Relaxed structures from a DFT study of the coincidence interface of Cu(111) with Al-terminated α-Al2O3(0001)

They can include metastable forms and reference structures, such as a clean host or a free molecule. Learned potentials proposed many of the starting structures, and made any amorphous part.

A slab (Al32Cu56O48), relaxed in r2SCAN with the first 136 atoms held:
136
Lattice="8.8491 2.1896 0 -6.3208 6.5688 0 0 0 29.1444" pbc="T T F"
Cu 2.536 1.462 5.888
Cu -2.526 5.842 5.906
Cu 0.002 1.464 5.882
Cu 5.061 1.466 5.895
Cu 1.265 3.647 5.895
Cu -1.265 3.653 5.906
Cu 3.793 3.652 5.906
Cu 6.318 3.658 5.888
Cu -5.056 5.839 5.882
Cu 0 5.84 5.906
Cu 2.525 5.836 5.888
Cu 5.052 5.843 5.895
Cu 1.262 8.032 5.882
Cu 1.274 0.734 7.913
Cu -2.539 2.932 7.942
Cu 0.003 2.916 7.931
Cu 2.536 2.912 7.94
Cu 5.063 2.933 7.94
Cu 7.58 2.929 7.913
Cu -3.798 5.112 7.931
Cu 1.262 5.097 7.942
Cu 3.78 5.111 7.94
Cu -2.514 7.306 7.942
Cu 0.004 7.306 7.931
Cu 2.525 7.293 7.913
Cu -1.264 5.112 7.952
Cu 0 0.002 9.916
Cu -1.279 2.203 9.967
Cu 1.267 2.187 9.994
Cu 3.828 2.205 10
Cu 6.324 2.197 9.994
Cu 2.522 4.345 10
Cu -2.546 4.402 10.011
Cu -0.008 4.356 10.011
Cu 5.028 4.406 10
Cu -3.775 6.579 9.967
Cu -1.237 6.577 10.011
Cu 1.263 6.553 9.967
Cu 3.787 6.572 9.994
Cu -0.043 1.469 11.98
Cu 2.604 1.502 12.006
Cu 6.249 3.697 12.006
Cu 2.526 5.756 12.006
Cu -5.029 5.876 11.98
Cu 1.281 7.99 11.98
Cu -1.319 3.624 12.066
Cu 3.793 3.652 12.123
Cu 0.052 5.808 12.066
Cu -2.525 5.903 12.066
Cu 5.088 1.46 12.16
Cu 1.247 3.626 12.16
Cu 5.043 5.869 12.16
Cu 1.302 0.899 13.86
Cu 7.422 2.871 13.86
Cu -1.264 5.112 13.913
Cu 2.655 7.186 13.86
Al 4.376 1.155 14.628
Al 1.34 4.395 14.628
Al 5.663 5.405 14.628
O 2.847 0.75 15.424
O 6.779 4.284 15.424
O 1.753 5.922 15.424
O 4.887 2.577 15.477
O 2.315 3.241 15.477
O -0.218 4.106 15.455
O -2.657 4.708 15.455
O 4.177 5.137 15.477
O -0.916 6.52 15.455
O 0.469 1.488 15.577
O 7.328 1.855 15.577
O 3.581 7.612 15.577
Al -0.639 2.642 16.336
Al 3.793 3.652 16.336
Al -3.715 5.806 16.336
Al 0.563 6.887 16.336
Al 0 0.002 16.37
Al 1.935 1.901 16.634
Al 6.238 2.918 16.634
Al 3.206 6.136 16.634
Al -1.264 5.112 16.672
O -0.989 1.106 17.646
O -4.87 6.876 17.646
O 2.068 7.352 17.646
O 3.378 2.291 17.679
O 0.74 2.894 17.693
O -1.598 3.567 17.664
O 5.179 3.973 17.679
O -4.186 4.484 17.693
O 2.822 4.691 17.679
O 0.241 5.594 17.664
O -2.434 6.174 17.664
O -0.346 7.956 17.693
Al 4.412 1.103 18.545
Al 1.276 4.39 18.545
Al 5.691 5.462 18.545
Al 0 0.002 18.802
Al -0.61 2.58 18.976
Al 3.793 3.652 18.968
Al -3.783 5.811 18.976
Al 0.602 6.944 18.976
O 3.015 0.749 19.884
O -2.153 2.24 19.884
O 4.821 2.467 19.901
O 2.252 3.354 19.901
O -0.117 4.057 19.891
O -2.75 4.646 19.891
O 4.305 5.135 19.901
O 1.668 5.777 19.884
O -0.924 6.631 19.891
O 0.379 1.383 19.961
O -5.314 5.553 19.961
O 1.144 8.399 19.961
Al 1.904 1.831 20.932
Al 6.314 2.927 20.932
Al -1.264 5.112 20.909
Al 3.16 6.198 20.932
Al 4.424 1.096 21.136
Al -3.159 3.287 21.136
Al 1.264 4.383 21.136
Al 0 0.002 21.285
O 5.838 1.571 22.107
O 3.31 2.085 22.101
O 0.968 2.921 22.107
O -1.747 3.766 22.097
O 5.391 4.017 22.101
O 2.678 4.853 22.101
O 0.143 5.366 22.097
O -2.188 6.202 22.097
O 4.573 6.464 22.107
O 1.436 0.485 22.167
O 7.714 3.194 22.167
O 2.228 7.276 22.167
Al -0.631 2.575 22.385
Al 3.793 3.652 22.353
Al -3.777 5.832 22.385
Al 0.617 6.928 22.385

A slab (Al32Cu57O48), relaxed in r2SCAN with the first 137 atoms held:
137
Lattice="8.8491 2.1896 0 -6.3208 6.5688 0 0 0 29.1444" pbc="T T F"
Cu -3.798 4.367 5.852
Cu 6.316 4.366 5.853
Cu -0.008 2.17 5.842
Cu 2.519 2.177 5.842
Cu -1.268 4.368 5.842
Cu 1.258 4.366 5.836
Cu 3.793 4.367 5.842
Cu -0.01 6.56 5.842
Cu 2.523 6.552 5.842
Cu 5.05 2.177 5.853
Cu 7.578 2.175 5.853
Cu -5.062 6.554 5.852
Cu -2.536 6.555 5.852
Cu -1.275 1.44 7.898
Cu 1.257 1.445 7.881
Cu 3.772 1.447 7.882
Cu -2.527 3.648 7.882
Cu -0.003 3.631 7.876
Cu 2.526 3.641 7.876
Cu 5.058 3.635 7.898
Cu -3.799 5.826 7.919
Cu -1.271 5.827 7.881
Cu 1.252 5.826 7.876
Cu 3.788 5.826 7.881
Cu -0.009 8.023 7.898
Cu 2.529 8.003 7.882
Cu -0.003 0.68 9.918
Cu -1.276 2.907 9.925
Cu 1.281 2.922 9.927
Cu 3.788 2.901 9.925
Cu -0.004 5.068 9.927
Cu 2.497 5.107 9.927
Cu 5.081 5.116 9.918
Cu -1.303 7.301 9.918
Cu 1.262 7.289 9.925
Cu 2.499 0.724 9.975
Cu 6.315 2.906 10.015
Cu -2.516 5.112 9.975
Cu 3.791 7.261 9.975
Cu 0.044 2.117 11.854
Cu 3.813 4.438 11.854
Cu -0.082 6.542 11.854
Cu 2.511 2.192 12.032
Cu -1.25 4.368 12.032
Cu 2.514 6.537 12.032
Cu 7.628 2.126 12.081
Cu 4.983 2.159 12.081
Cu -3.768 4.356 12.058
Cu 6.334 4.434 12.081
Cu -5.086 6.534 12.058
Cu -2.542 6.587 12.058
Cu 1.258 4.366 12.236
Cu -0.736 2.838 13.866
Cu 6.315 2.906 13.89
Cu 3.578 3.402 13.866
Cu -3.799 5.826 13.945
Cu 0.932 6.857 13.866
Al 5.661 5.47 14.715
Al -6.308 6.57 14.715
Al -1.899 7.627 14.715
Al 1.258 4.366 14.776
O -1.08 1.134 15.495
O 3.372 2.23 15.502
O 0.75 2.858 15.487
O -1.648 3.603 15.502
O 5.226 3.957 15.495
O -4.225 4.444 15.483
O 2.818 4.68 15.487
O 0.206 5.56 15.487
O -2.389 6.147 15.483
O -4.782 6.886 15.483
O 2.051 7.264 15.502
O -0.372 8.006 15.495
Al 1.88 1.81 16.409
Al -1.266 5.105 16.409
Al 3.16 6.183 16.409
Al 6.315 2.906 16.504
Al -0.64 2.546 16.728
Al 3.783 3.632 16.728
Al -3.799 5.826 16.737
Al 0.631 6.92 16.728
O 2.865 0.785 17.693
O 0.506 1.473 17.688
O 7.288 1.87 17.716
O 4.931 2.581 17.716
O 2.286 3.169 17.688
O -0.292 4.074 17.688
O 6.725 4.267 17.716
O -2.646 4.764 17.693
O 4.14 5.161 17.688
O 1.781 5.855 17.688
O -0.871 6.464 17.688
O 3.555 7.548 17.693
Al 1.258 4.366 18.58
Al 5.683 5.466 18.589
Al -1.907 7.648 18.589
Al 2.526 8.742 18.589
Al 1.889 1.812 19.009
Al 6.315 2.906 19.047
Al -1.269 5.096 19.009
Al 3.154 6.189 19.009
O 3.43 2.112 19.92
O 0.856 2.996 19.914
O 7.86 3.208 19.927
O -1.78 3.611 19.92
O 5.281 4.093 19.927
O 2.646 4.703 19.914
O 0.273 5.399 19.914
O -2.302 6.28 19.917
O 4.696 6.492 19.917
O -4.94 6.895 19.917
O 2.124 7.374 19.92
O -0.517 7.986 19.927
Al -0.637 2.543 20.942
Al 3.785 3.636 20.942
Al -3.799 5.826 20.937
Al 0.627 6.919 20.942
Al 1.258 4.366 21.168
Al 5.682 5.461 21.177
Al -1.903 7.65 21.177
Al 2.523 8.745 21.177
O 0.292 1.453 22.13
O -2.046 2.28 22.131
O 4.716 2.547 22.131
O 2.377 3.376 22.125
O -0.159 3.892 22.125
O -2.869 4.738 22.128
O 4.263 4.986 22.13
O -5.205 5.565 22.128
O 1.556 5.83 22.125
O -0.782 6.659 22.13
O -3.321 7.174 22.128
O 1.104 8.27 22.131
Al 1.891 1.812 22.393
Al 6.315 2.906 22.401
Al -1.27 5.095 22.393
Al 3.153 6.191 22.393

A slab (Al32Cu55O48), relaxed in r2SCAN with the first 135 atoms held:
135
Lattice="8.8491 2.1896 0 -6.3208 6.5688 0 0 0 29.1444" pbc="T T F"
Cu 1.267 2.181 5.988
Cu -3.788 6.562 5.991
Cu -1.266 2.192 5.991
Cu 3.796 2.186 5.986
Cu 6.321 2.191 5.988
Cu -2.528 4.377 6.003
Cu -0.004 4.375 6.003
Cu 2.525 4.371 5.986
Cu 5.052 4.378 5.986
Cu -1.264 6.562 6.003
Cu 1.257 6.561 5.991
Cu 3.786 6.563 5.988
Cu 2.527 8.754 5.96
Cu 0 1.454 8.011
Cu 2.54 1.453 8.022
Cu 5.064 1.464 8.037
Cu 1.266 3.633 8.037
Cu 3.791 3.645 8.028
Cu 6.315 3.657 8.022
Cu -5.06 5.834 8.011
Cu 2.518 5.825 8.022
Cu 5.043 5.838 8.037
Cu 1.263 8.026 8.011
Cu -1.267 3.655 8.052
Cu -2.521 5.831 8.052
Cu -0.009 5.828 8.052
Cu 1.271 0.73 10.052
Cu -2.551 2.937 10.08
Cu -0.009 2.911 10.078
Cu 2.548 2.9 10.095
Cu 5.058 2.941 10.095
Cu 7.576 2.92 10.052
Cu -3.794 5.113 10.078
Cu 1.255 5.076 10.08
Cu 3.767 5.094 10.095
Cu -2.501 7.302 10.08
Cu 0.006 7.29 10.078
Cu 2.527 7.285 10.052
Cu -1.266 5.105 10.19
Cu -1.336 2.217 12.087
Cu 1.295 2.2 12.1
Cu 6.291 2.206 12.1
Cu 1.27 6.488 12.087
Cu 3.787 6.53 12.1
Cu -3.731 6.609 12.087
Cu 2.527 8.754 12.093
Cu 3.825 2.18 12.2
Cu 0.023 4.337 12.247
Cu 2.505 4.348 12.2
Cu -2.574 4.373 12.247
Cu 5.043 4.407 12.2
Cu -1.245 6.604 12.247
Cu -0.01 1.604 13.95
Cu -4.925 5.768 13.95
Cu 1.139 7.942 13.95
Al -3.165 3.301 14.681
Al 1.246 4.362 14.681
Al -1.878 7.652 14.681
O 0.775 2.837 15.447
O -4.25 4.472 15.447
O -0.322 8.006 15.447
O 3.402 2.233 15.451
O -1.65 3.613 15.471
O 5.209 4.014 15.451
O 2.763 4.688 15.451
O 0.219 5.518 15.471
O -2.365 6.184 15.471
O -1.048 1.137 15.591
O -4.811 6.9 15.591
O 2.062 7.277 15.591
Al -1.266 5.105 16.325
Al 1.971 1.866 16.366
Al 6.242 2.958 16.366
Al 3.16 6.111 16.366
Al 2.527 8.754 16.409
Al 3.791 3.645 16.557
Al -0.683 2.622 16.654
Al -3.707 5.842 16.654
Al 0.593 6.85 16.654
O 2.869 0.792 17.711
O 0.457 1.404 17.664
O 7.399 1.879 17.664
O 4.958 2.586 17.663
O 2.29 3.164 17.663
O -0.292 4.071 17.679
O 6.722 4.273 17.711
O -2.648 4.778 17.679
O 4.125 5.185 17.663
O 1.782 5.87 17.711
O -0.857 6.465 17.679
O 3.517 7.653 17.664
Al 1.259 4.361 18.548
Al 5.677 5.48 18.548
Al -1.883 7.663 18.548
Al 2.527 8.754 18.828
Al 1.929 1.818 18.987
Al 6.304 2.946 18.987
Al -1.266 5.105 18.973
Al 3.14 6.171 18.987
O 3.453 2.126 19.901
O 0.858 2.98 19.89
O -1.777 3.622 19.907
O 5.276 4.112 19.901
O 2.644 4.697 19.901
O 0.275 5.403 19.907
O -2.294 6.29 19.907
O 4.682 6.518 19.89
O -0.487 8.006 19.89
O 1.383 0.362 19.977
O 7.838 3.201 19.977
O 2.152 7.372 19.977
Al -0.634 2.559 20.94
Al 3.791 3.645 20.918
Al -3.786 5.83 20.94
Al 0.623 6.925 20.94
Al 1.262 4.374 21.142
Al 5.687 5.47 21.142
Al -1.897 7.659 21.142
Al 2.527 8.754 21.305
O -2.046 2.294 22.116
O 4.715 2.554 22.104
O 2.384 3.391 22.104
O -0.15 3.903 22.107
O -2.864 4.74 22.107
O 4.274 4.991 22.104
O 1.559 5.834 22.116
O -0.783 6.671 22.107
O -3.31 7.186 22.116
O 0.299 1.482 22.182
O -5.185 5.561 22.182
O 1.089 8.271 22.182
Al 1.912 1.829 22.395
Al 6.303 2.926 22.395
Al -1.266 5.105 22.36
Al 3.158 6.18 22.395

A slab (Al32Cu55O48), relaxed in r2SCAN with the first 135 atoms held:
135
Lattice="8.8491 2.1896 0 -6.3208 6.5688 0 0 0 29.1444" pbc="T T F"
Cu 5.08 4.329 5.999
Cu 3.812 6.514 6.026
Cu -1.24 2.136 6.01
Cu 1.289 2.128 6.007
Cu 3.813 2.133 5.999
Cu 6.339 2.134 6.011
Cu -2.507 4.325 6.031
Cu 0.016 4.324 6.004
Cu 2.546 4.324 5.99
Cu -3.771 6.507 6.03
Cu -1.251 6.51 6.028
Cu 1.279 6.51 6.005
Cu 2.551 8.696 6.007
Cu 0.027 1.399 8.047
Cu 2.555 1.399 8.049
Cu 1.285 3.588 8.03
Cu 3.812 3.605 8.025
Cu 6.342 3.601 8.029
Cu 2.541 5.781 8.04
Cu 1.284 7.967 8.047
Cu 5.068 1.408 8.055
Cu -1.238 3.601 8.06
Cu -5.035 5.777 8.069
Cu -2.511 5.775 8.096
Cu 0.009 5.781 8.053
Cu 5.076 5.788 8.076
Cu 1.298 0.669 10.11
Cu -2.495 2.871 10.101
Cu 0.027 2.864 10.09
Cu 2.568 2.863 10.075
Cu 5.072 2.895 10.083
Cu 7.595 2.869 10.075
Cu 1.271 5.035 10.071
Cu 3.794 5.063 10.108
Cu -2.507 7.24 10.133
Cu 0.005 7.244 10.088
Cu 2.553 7.225 10.11
Cu -3.782 5.051 10.169
Cu -1.24 5.055 10.169
Cu 1.333 2.152 12.097
Cu 6.299 2.166 12.097
Cu 2.488 4.329 12.148
Cu 1.266 6.451 12.097
Cu 2.543 8.681 12.121
Cu -1.249 2.146 12.151
Cu 3.843 2.099 12.18
Cu -2.507 4.323 12.233
Cu 0.031 4.301 12.227
Cu 5.106 4.403 12.16
Cu -3.762 6.523 12.233
Cu -1.241 6.533 12.251
Cu 3.81 6.509 12.251
Cu 1.128 7.907 13.944
Cu 0.163 1.454 13.983
Cu 3.803 3.656 13.98
Al -3.146 3.371 14.687
Al 1.192 4.382 14.667
Al -1.872 7.623 14.66
O -0.337 8.019 15.446
O 1.513 0.374 15.538
O 3.438 2.256 15.483
O 0.788 2.856 15.452
O -1.631 3.624 15.476
O 5.19 4.044 15.472
O -4.238 4.449 15.488
O 2.75 4.662 15.472
O 0.207 5.532 15.489
O -2.353 6.179 15.458
O -1.052 1.146 15.575
O 2.042 7.265 15.573
Al 3.17 6.136 16.346
Al -6.297 6.559 16.34
Al 1.963 1.863 16.369
Al 6.253 2.958 16.367
Al -1.273 5.113 16.351
Al -0.677 2.624 16.646
Al -3.732 5.845 16.568
Al 3.788 3.657 16.711
Al 0.595 6.864 16.66
O 7.387 1.891 17.648
O 3.505 7.665 17.636
O 2.868 0.804 17.693
O 0.453 1.419 17.657
O 4.957 2.591 17.682
O 2.282 3.172 17.685
O -0.299 4.075 17.688
O 6.707 4.284 17.699
O -2.657 4.803 17.677
O 4.115 5.193 17.691
O 1.782 5.868 17.705
O -0.856 6.477 17.688
Al -3.169 3.316 18.548
Al 1.243 4.374 18.563
Al -1.896 7.658 18.555
Al 8.839 2.195 18.793
Al 1.917 1.819 18.988
Al 6.301 2.957 18.994
Al -1.275 5.116 18.975
Al 3.13 6.184 18.988
O 5.825 1.447 19.895
O 3.442 2.133 19.903
O 0.852 2.989 19.897
O -1.786 3.632 19.906
O 5.269 4.121 19.904
O -4.175 4.34 19.89
O 2.636 4.71 19.909
O 0.265 5.412 19.911
O -2.301 6.3 19.91
O 1.374 0.364 19.964
O 7.835 3.214 19.964
O 2.138 7.385 19.962
Al -0.641 2.569 20.939
Al 3.783 3.655 20.922
Al -3.795 5.84 20.938
Al 0.615 6.935 20.94
Al 4.417 1.101 21.147
Al 5.677 5.48 21.143
Al 1.255 4.383 21.151
Al 8.84 2.195 21.283
O -2.053 2.303 22.114
O 4.707 2.564 22.109
O 2.376 3.4 22.112
O -0.16 3.912 22.112
O -2.873 4.75 22.107
O 4.266 5.002 22.108
O 1.551 5.847 22.118
O -0.79 6.681 22.111
O -3.32 7.195 22.115
O 0.29 1.488 22.171
O -5.196 5.573 22.17
O 1.084 8.283 22.17
Al 1.901 1.837 22.394
Al 6.297 2.935 22.392
Al -1.275 5.115 22.363
Al 3.15 6.193 22.394

A slab (Al32Cu52O48), relaxed in r2SCAN with the first 132 atoms held:
132
Lattice="8.8491 2.1896 0 -6.3208 6.5688 0 0 0 29.1444" pbc="T T F"
Cu -3.16 4.026 6.989
Cu -4.436 6.197 7
Cu 0.624 1.812 7.016
Cu -0.63 4.016 7.016
Cu 1.897 3.997 6.989
Cu 4.416 4.017 7
Cu 6.937 4.018 7.016
Cu 0.631 6.2 7
Cu 3.153 6.201 6.97
Cu 1.872 8.391 6.989
Cu 3.161 1.813 7.053
Cu 5.669 1.82 7.053
Cu -1.9 6.213 7.053
Cu -0.666 1.087 9.043
Cu -1.895 3.307 9.043
Cu 0.642 3.262 9.043
Cu 1.905 5.45 9.007
Cu 4.428 5.497 9.007
Cu 3.126 7.658 9.007
Cu 1.908 1.068 9.054
Cu 3.175 3.269 9.068
Cu 5.651 3.277 9.054
Cu -3.167 5.497 9.068
Cu -0.628 5.5 9.054
Cu 0.602 7.649 9.068
Cu 4.417 1.092 9.205
Cu 0.637 0.376 11.036
Cu 0.607 4.745 11.036
Cu 5.687 4.724 11.036
Cu -4.472 4.792 11.045
Cu 3.217 4.751 11.045
Cu 1.865 6.872 11.045
Cu 1.937 2.494 11.081
Cu 6.871 2.539 11.081
Cu -0.639 2.552 11.076
Cu -1.877 4.813 11.081
Cu 4.408 2.532 11.339
Cu -3.146 6.933 11.339
Cu -0.652 6.949 11.339
Cu -3.178 4.031 12.91
Cu 1.911 4.011 12.91
Cu 1.877 8.372 12.91
Cu 0.631 1.83 13.113
Cu -0.649 4.013 13.113
Cu 6.95 4.003 13.113
Cu 3.153 6.201 13.141
Cu 4.466 4.066 13.229
Cu 0.647 6.132 13.229
Cu -4.503 6.217 13.229
Cu 5.759 1.764 13.548
Cu 3.165 1.919 13.548
Cu -1.993 6.163 13.548
Al -0.005 0.004 15.174
Al 1.25 4.376 15.174
Al 5.686 5.466 15.174
O 3.316 2.246 15.731
O -2.352 6.131 15.731
O -0.354 8.038 15.731
O -1.061 1.182 15.816
O 0.758 2.872 15.816
O -1.615 3.602 15.816
O 5.186 3.958 15.805
O -4.243 4.427 15.824
O 2.786 4.736 15.824
O 0.194 5.563 15.805
O -4.769 6.894 15.805
O 2.067 7.252 15.824
Al 4.417 1.092 16.428
Al 1.845 1.832 16.681
Al 6.344 2.95 16.681
Al -1.258 5.064 16.681
Al 3.153 6.201 16.729
Al 3.747 3.691 16.916
Al -3.819 5.781 16.916
Al 0.682 6.942 16.916
Al -0.639 2.552 16.965
O 2.983 0.787 17.867
O 4.869 2.487 17.867
O -0.922 6.572 17.867
O 0.53 1.486 18.007
O 7.279 1.889 18
O 2.297 3.172 18
O -0.3 4.098 18.007
O 6.702 4.262 18.007
O -2.645 4.784 18
O 4.118 5.15 18.013
O 1.761 5.891 18.013
O 3.581 7.562 18.013
Al 1.261 4.391 18.863
Al 5.667 5.468 18.863
Al 2.531 8.745 18.863
Al 4.417 1.092 19.005
Al 1.865 1.855 19.298
Al 6.354 2.922 19.298
Al -1.288 5.069 19.298
Al 3.153 6.201 19.301
O -0.978 1.03 20.22
O 5.799 1.445 20.218
O 3.421 2.113 20.218
O 0.848 3.02 20.22
O -1.788 3.606 20.22
O 5.276 4.074 20.199
O 2.637 4.719 20.221
O 0.249 5.426 20.199
O -2.289 6.288 20.218
O 4.695 6.496 20.221
O -4.915 6.914 20.199
O 2.127 7.39 20.221
Al -0.639 2.552 21.238
Al 3.783 3.651 21.231
Al -3.802 5.832 21.231
Al 0.63 6.931 21.231
Al 4.417 1.092 21.519
Al 8.846 2.189 21.46
Al 1.253 4.379 21.46
Al 5.681 5.467 21.46
O 0.288 1.46 22.423
O -2.048 2.295 22.423
O 4.716 2.565 22.434
O 2.377 3.384 22.415
O -0.158 3.901 22.423
O -2.868 4.748 22.415
O 4.265 4.995 22.417
O -5.207 5.578 22.417
O 1.552 5.842 22.417
O -0.778 6.666 22.434
O -3.328 7.183 22.434
O 1.101 8.282 22.415
Al 1.883 1.825 22.692
Al 6.319 2.921 22.692
Al -1.271 5.1 22.692
Al 3.153 6.201 22.668

A slab (Al32Cu52O48), relaxed in r2SCAN with the first 132 atoms held:
132
Lattice="8.8491 2.1896 0 -6.3208 6.5688 0 0 0 29.1444" pbc="T T F"
Cu -4.436 6.921 6.85
Cu -3.173 4.736 6.906
Cu 0.609 2.548 6.85
Cu 3.148 2.554 6.85
Cu -1.914 2.546 6.906
Cu 8.212 2.546 6.871
Cu 5.682 2.556 6.895
Cu -0.659 4.741 6.895
Cu 1.874 4.73 6.871
Cu 4.409 4.74 6.906
Cu -1.915 6.937 6.871
Cu 0.616 6.927 6.895
Cu 3.147 6.915 6.895
Cu 1.881 1.818 8.839
Cu -0.649 1.817 8.919
Cu 6.956 1.833 8.919
Cu 4.416 1.85 8.924
Cu 0.585 3.997 8.924
Cu 3.144 4.01 8.919
Cu -5.68 6.175 8.924
Cu -3.174 6.196 8.919
Cu -0.67 6.206 8.919
Cu 1.884 6.174 8.919
Cu -1.927 3.983 8.967
Cu 5.659 4.033 8.967
Cu 4.438 6.197 8.967
Cu 0.642 1.099 10.899
Cu 3.122 1.105 10.899
Cu 1.877 3.25 10.899
Cu 0.568 5.473 10.939
Cu 1.9 7.612 10.939
Cu -0.618 7.696 10.939
Cu -0.715 3.239 11.035
Cu 4.409 3.355 11.035
Cu 6.889 3.352 10.974
Cu -4.373 5.428 11.035
Cu -1.952 5.388 10.974
Cu 3.233 5.472 10.974
Cu 5.673 5.467 11.992
Cu 8.205 2.576 12.819
Cu 1.903 4.72 12.819
Cu -1.938 6.916 12.819
Cu 3.152 2.515 13.017
Cu 0.641 2.571 13.017
Cu 5.677 2.6 13.009
Cu -0.695 4.715 13.009
Cu -4.472 6.937 13.017
Cu 0.616 6.927 13.028
Cu 3.187 6.897 13.009
Cu -1.716 2.478 13.924
Cu 4.251 4.602 13.924
Cu -3.214 4.942 13.924
Al 8.828 2.2 15.102
Al 1.266 4.369 15.102
Al -1.924 7.644 15.102
O -1.106 1.188 15.779
O 3.341 2.238 15.803
O 0.787 2.873 15.803
O -1.642 3.609 15.806
O 5.193 3.973 15.806
O -4.23 4.441 15.806
O 2.828 4.72 15.779
O 0.217 5.532 15.806
O -2.401 6.115 15.779
O -4.807 6.912 15.803
O 2.024 7.279 15.806
O -0.392 7.97 15.806
Al 5.673 5.467 16.566
Al 1.881 1.818 16.693
Al 6.3 2.854 16.675
Al -1.227 5.127 16.675
Al 3.097 6.231 16.675
Al -0.582 2.549 16.94
Al 3.745 3.585 16.94
Al -3.842 5.888 16.94
Al 0.616 6.927 16.932
O 6.652 4.368 17.916
O -2.714 4.675 17.916
O 4.232 5.169 17.916
O 2.852 0.776 17.999
O 0.493 1.497 17.999
O 7.271 1.904 17.993
O 4.924 2.59 18.01
O 2.297 3.18 17.999
O -0.309 4.068 18.01
O 1.789 5.865 17.993
O -0.889 6.443 17.993
O 3.556 7.555 18.01
Al 8.83 2.194 18.86
Al 1.26 4.37 18.86
Al -1.92 7.648 18.86
Al 5.673 5.467 19.066
Al 1.881 1.818 19.294
Al 6.287 2.881 19.295
Al -1.243 5.102 19.295
Al 3.127 6.229 19.295
O 3.422 2.114 20.218
O 0.854 3.004 20.218
O 7.827 3.233 20.199
O -1.793 3.635 20.249
O 5.291 4.091 20.249
O 2.661 4.72 20.199
O 0.278 5.406 20.214
O -2.318 6.26 20.199
O 4.672 6.486 20.249
O -4.954 6.904 20.218
O 2.103 7.394 20.214
O -0.532 7.981 20.214
Al -0.641 2.546 21.239
Al 3.772 3.638 21.239
Al -3.809 5.839 21.239
Al 0.616 6.927 21.231
Al 8.831 2.185 21.455
Al 1.251 4.373 21.455
Al -1.912 7.654 21.455
Al 5.673 5.467 21.562
O 0.281 1.456 22.417
O 4.707 2.551 22.419
O 2.367 3.384 22.417
O -0.167 3.899 22.419
O -5.218 5.573 22.419
O 1.542 5.836 22.417
O -0.792 6.671 22.417
O -3.327 7.183 22.417
O 1.099 8.275 22.417
O -2.045 2.279 22.46
O -2.877 4.757 22.46
O 4.243 4.987 22.46
Al 1.881 1.818 22.669
Al 6.305 2.9 22.696
Al -1.269 5.109 22.696
Al 3.134 6.203 22.696

A slab (Al32Cu52O48), relaxed in r2SCAN with the first 132 atoms held:
132
Lattice="8.8491 2.1896 0 -6.3208 6.5688 0 0 0 29.1444" pbc="T T F"
Cu -3.177 4.727 7.002
Cu -4.438 6.915 6.951
Cu -1.918 2.539 7.002
Cu 0.607 2.537 6.951
Cu 3.142 2.546 6.951
Cu 8.21 2.536 6.959
Cu 5.673 2.552 6.985
Cu -0.663 4.726 6.985
Cu 1.868 4.721 6.959
Cu 4.407 4.732 7.002
Cu -1.917 6.931 6.959
Cu 0.613 6.919 6.97
Cu 3.15 6.91 6.985
Cu -0.668 1.803 9.011
Cu 1.878 1.81 8.952
Cu 4.398 1.838 9.016
Cu 6.937 1.826 8.992
Cu 0.592 3.979 9.016
Cu 3.145 4.018 9.011
Cu -5.679 6.181 9.016
Cu -3.165 6.177 9.011
Cu -0.666 6.183 8.992
Cu 1.89 6.178 8.992
Cu -1.941 3.993 9.078
Cu 5.677 4.026 9.078
Cu 4.425 6.169 9.078
Cu 3.101 1.043 11.006
Cu 0.602 1.134 11.006
Cu 1.93 3.252 11.006
Cu 0.622 5.481 10.994
Cu -0.636 7.63 10.994
Cu 1.854 7.645 10.994
Cu -0.719 3.247 11.095
Cu 4.42 3.34 11.095
Cu 6.885 3.284 11.142
Cu -4.389 5.411 11.095
Cu -1.903 5.41 11.142
Cu 3.178 5.494 11.142
Cu 5.67 5.459 11.556
Cu 4.398 1.788 12.892
Cu 0.636 4.004 12.892
Cu -5.723 6.206 12.892
Cu 1.878 1.81 13.104
Cu 6.904 1.792 13.112
Cu -0.621 6.171 13.112
Cu 1.878 6.224 13.112
Cu -0.668 1.773 13.16
Cu 3.118 4.032 13.16
Cu -3.139 6.193 13.16
Cu -1.807 3.946 13.601
Cu 5.569 3.932 13.601
Cu 4.398 6.31 13.601
Al 1.255 4.368 15.165
Al -1.916 7.638 15.165
Al 2.501 8.75 15.165
O -1.632 3.647 15.73
O 5.223 3.93 15.73
O 4.569 6.611 15.73
O -1.085 1.171 15.807
O 3.331 2.225 15.819
O 0.791 2.861 15.819
O 2.805 4.695 15.807
O 0.197 5.545 15.815
O -2.409 6.132 15.807
O -4.811 6.912 15.819
O 2.012 7.245 15.815
O -0.368 7.967 15.815
Al 5.67 5.459 16.437
Al 1.878 1.81 16.722
Al 6.315 2.858 16.681
Al -1.249 5.129 16.681
Al 3.095 6.201 16.681
Al -0.591 2.549 16.913
Al 3.752 3.578 16.913
Al -3.849 5.871 16.913
Al 0.613 6.919 16.961
O 6.651 4.371 17.865
O -2.728 4.663 17.865
O 4.237 5.153 17.865
O 2.842 0.759 18.01
O 0.485 1.499 18.01
O 7.272 1.895 18.005
O 4.928 2.583 17.998
O 2.305 3.171 18.01
O -0.318 4.065 17.998
O 1.782 5.854 18.005
O -0.893 6.439 18.005
O 3.55 7.539 17.998
Al 8.835 2.189 18.859
Al 1.256 4.353 18.859
Al -1.929 7.645 18.859
Al 5.67 5.459 19.007
Al 1.878 1.81 19.297
Al 6.285 2.867 19.296
Al -1.242 5.098 19.296
Al 3.118 6.222 19.296
O 3.42 2.104 20.219
O 0.851 2.998 20.219
O 7.823 3.225 20.197
O -1.797 3.622 20.217
O 5.285 4.086 20.217
O 2.658 4.712 20.197
O 0.275 5.396 20.218
O -2.32 6.251 20.197
O 4.674 6.479 20.217
O -4.959 6.896 20.219
O 2.101 7.387 20.218
O -0.536 7.973 20.218
Al -0.646 2.539 21.229
Al 3.771 3.63 21.229
Al -3.813 5.828 21.229
Al 0.613 6.919 21.235
Al 1.249 4.366 21.457
Al 5.67 5.459 21.52
Al -1.916 7.644 21.457
Al 2.506 8.746 21.457
O 0.277 1.45 22.415
O -2.053 2.275 22.434
O 4.705 2.546 22.413
O 2.366 3.376 22.415
O -0.174 3.891 22.413
O -2.881 4.742 22.434
O 4.245 4.981 22.434
O -5.22 5.561 22.413
O 1.54 5.827 22.421
O -0.796 6.662 22.421
O -3.331 7.172 22.415
O 1.095 8.268 22.421
Al 1.878 1.81 22.665
Al 6.303 2.898 22.689
Al -1.278 5.098 22.689
Al 3.135 6.191 22.689
